Relaxed surfaces of GaNi3 (Pm-3m)

Miller indices refer to the conventional cell with roughly a = 3.5 Å. A slab's termination, or an adsorbate's site, needn't be the most stable one. Unless it was free, the lattice is the bulk crystal's, which may come from another functional.

A (111) slab with H added as an adsorbate (Ga15HNi45, net moment 17.1 μB), relaxed in r2SCAN with the first 36 atoms held:
61
Lattice="7.5076 4.3345 0 0 8.669 0 0 0 22.1532" pbc="T T F"
Ga 0 0 5.648
Ga 2.503 4.335 5.648
Ga 5.005 8.669 5.648
Ni 1.255 2.165 5.807
Ni 3.75 2.165 5.807
Ni 0 4.339 5.807
Ni 5.005 4.339 5.807
Ni 1.248 6.5 5.807
Ni 3.757 6.5 5.807
Ni 6.253 6.5 5.807
Ni 2.503 8.673 5.807
Ni 6.26 10.834 5.807
Ni 1.242 0.717 7.781
Ga 0 2.89 7.81
Ni 2.503 2.9 7.781
Ga 5.005 2.89 7.81
Ni 1.261 5.052 7.781
Ni 3.744 5.052 7.781
Ni 6.266 5.052 7.781
Ni 0 7.235 7.781
Ga 2.503 7.224 7.81
Ni 5.005 7.235 7.781
Ni 3.763 9.386 7.781
Ni 6.247 9.386 7.781
Ni 0 1.445 9.827
Ga 2.503 1.445 9.827
Ni 1.251 3.612 9.827
Ni 3.754 3.612 9.827
Ni 6.256 3.612 9.827
Ga 0 5.779 9.827
Ni 2.503 5.779 9.827
Ga 5.005 5.779 9.827
Ni 1.251 7.947 9.827
Ni 3.754 7.947 9.827
Ni 6.256 7.947 9.827
Ni 5.005 10.114 9.827
Ga 2.503 4.335 11.835
Ga 5.005 8.669 11.835
Ga 0 0 11.865
Ni 1.243 2.168 11.877
Ni 3.764 2.173 11.864
Ni 0 4.322 11.864
Ni 5.008 4.327 11.877
Ni 1.256 6.508 11.877
Ni 3.743 6.508 11.864
Ni 6.264 6.503 11.877
Ni 2.499 8.662 11.877
Ni 6.252 10.843 11.877
Ni 2.51 2.882 13.832
Ni 1.241 5.054 13.832
Ni 3.756 5.068 13.832
Ni 4.997 7.217 13.832
Ni 3.751 9.402 13.832
Ni 6.267 9.388 13.832
Ni 1.249 0.721 13.905
Ni 6.259 5.056 13.905
Ni 0 7.227 13.905
Ga 0 2.888 13.993
Ga 5.006 2.89 13.993
Ga 2.501 7.225 13.993
H 0 0 14.806

A (111) slab with CO added as an adsorbate (CGa15Ni45O, net moment 15.9 μB), relaxed in r2SCAN with the first 36 atoms held:
62
Lattice="7.5076 4.3345 0 0 8.669 0 0 0 22.1532" pbc="T T F"
Ga 0 0 5.648
Ga 2.503 4.335 5.648
Ga 5.005 8.669 5.648
Ni 1.255 2.165 5.807
Ni 3.75 2.165 5.807
Ni 0 4.339 5.807
Ni 5.005 4.339 5.807
Ni 1.248 6.5 5.807
Ni 3.757 6.5 5.807
Ni 6.253 6.5 5.807
Ni 2.503 8.673 5.807
Ni 6.26 10.834 5.807
Ni 1.242 0.717 7.781
Ga 0 2.89 7.81
Ni 2.503 2.9 7.781
Ga 5.005 2.89 7.81
Ni 1.261 5.052 7.781
Ni 3.744 5.052 7.781
Ni 6.266 5.052 7.781
Ni 0 7.235 7.781
Ga 2.503 7.224 7.81
Ni 5.005 7.235 7.781
Ni 3.763 9.386 7.781
Ni 6.247 9.386 7.781
Ni 0 1.445 9.827
Ga 2.503 1.445 9.827
Ni 1.251 3.612 9.827
Ni 3.754 3.612 9.827
Ni 6.256 3.612 9.827
Ga 0 5.779 9.827
Ni 2.503 5.779 9.827
Ga 5.005 5.779 9.827
Ni 1.251 7.947 9.827
Ni 3.754 7.947 9.827
Ni 6.256 7.947 9.827
Ni 5.005 10.114 9.827
Ga 2.502 4.335 11.839
Ga 5.005 8.669 11.839
Ga 0 0 11.878
Ni 1.243 2.164 11.874
Ni 3.758 2.17 11.856
Ni 0 4.329 11.856
Ni 5.012 4.329 11.874
Ni 1.253 6.51 11.874
Ni 3.749 6.505 11.855
Ni 6.264 6.499 11.874
Ni 2.496 8.664 11.874
Ni 6.255 10.845 11.874
Ni 2.506 2.88 13.834
Ni 1.242 5.059 13.834
Ni 3.76 5.064 13.834
Ni 5.002 7.215 13.834
Ni 3.747 9.399 13.834
Ni 6.266 9.393 13.834
Ni 1.241 0.717 13.945
Ni 6.267 5.051 13.945
Ni 0 7.236 13.945
Ga 0 2.913 13.968
Ga 4.985 2.878 13.968
Ga 2.522 7.213 13.968
C 0 0 15.248
O 0 0 16.426
